Computed properties of MoOBr2I2 (C2/m)

This crystal was derived from WOBr2I2 (C2/m; itself a constructed crystal) by replacing W by Mo.

How was it computed?
Structure relaxed by r2SCAN+rVV10 in our DFT code. Also run on that structure: the hybrid HSE06 (our DFT code). Relaxed separately: rVV10 (our DFT code).

Computing times, on virtual CPUs of a shared AMD EPYC server
Method | k-points | One run
r2SCAN+rVV10 (our DFT code) | 9×9×9 | 72 s on 2 CPUs
rVV10 (our DFT code) | 9×9×9 | 84 s on 1 CPU
rMS-RPBEl (VASP) | 9×9×9 | not given
r2SCAN (our DFT code) | 9×9×9 | 84 s on 4 CPUs
HSE06 (our DFT code) | 9×9×9 | 60 s on 16 CPUs
One run is the wall time to compute the 6-atom cell from scratch, at fixed geometry with those k-points, plus any analysis of its bands, orbitals and charges, which differs between methods.

The formation energy's elemental references include the Br2 molecule and the I2 molecule. HSE06 tends to make a metal's bands too wide and its moments too large, so a GGA is often nearer to measurement. The density of states is a broadened average over interpolated bands, and can be 20% or more from the value at the Fermi level itself.

Where are the atoms?
data_MoOBr2I2
_symmetry_space_group_name_H-M 'C2/m'
_symmetry_Int_Tables_number 12
_cell_length_a 13.152
_cell_length_b 3.747
_cell_length_c 9.144
_cell_angle_alpha 90
_cell_angle_beta 132.31
_cell_angle_gamma 90
loop_
_atom_site_label
_atom_site_fract_x
_atom_site_fract_y
_atom_site_fract_z
O1 0 0.5 0
Br1 0.2459 0 0.1676
I1 0.0734 0 0.3574
Mo1 0 0 0

What does the calculation predict?
Property | Method and value
Formation energy (eV/atom) | r2SCAN+rVV10 gives −1.001, rVV10 gives −1.047
Volume per atom (Å³) | r2SCAN+rVV10 gives 27.77, rVV10 gives 28.17
Bulk modulus (GPa) | rVV10 gives 32
Density of states at E_F (states/eV per atom) | r2SCAN+rVV10 gives 0.27, HSE06 gives 0.14, rVV10 gives 0.35
Shear modulus (GPa) | rVV10 gives 16
Highest phonon at Γ (cm⁻¹) | r2SCAN+rVV10 gives 431, rVV10 gives 436

It has no band gap in r2SCAN+rVV10, and the states at the Fermi level are mainly Mo d and I p. It has none in HSE06 either.

What is known of its stability?
At 0 K, r2SCAN+rVV10 finds it unstable, with imaginary vibration at the zone centre (down to 96i cm⁻¹), though local-orbital vdW-DF-cx in the program SIESTA finds no imaginary vibration at the zone centre.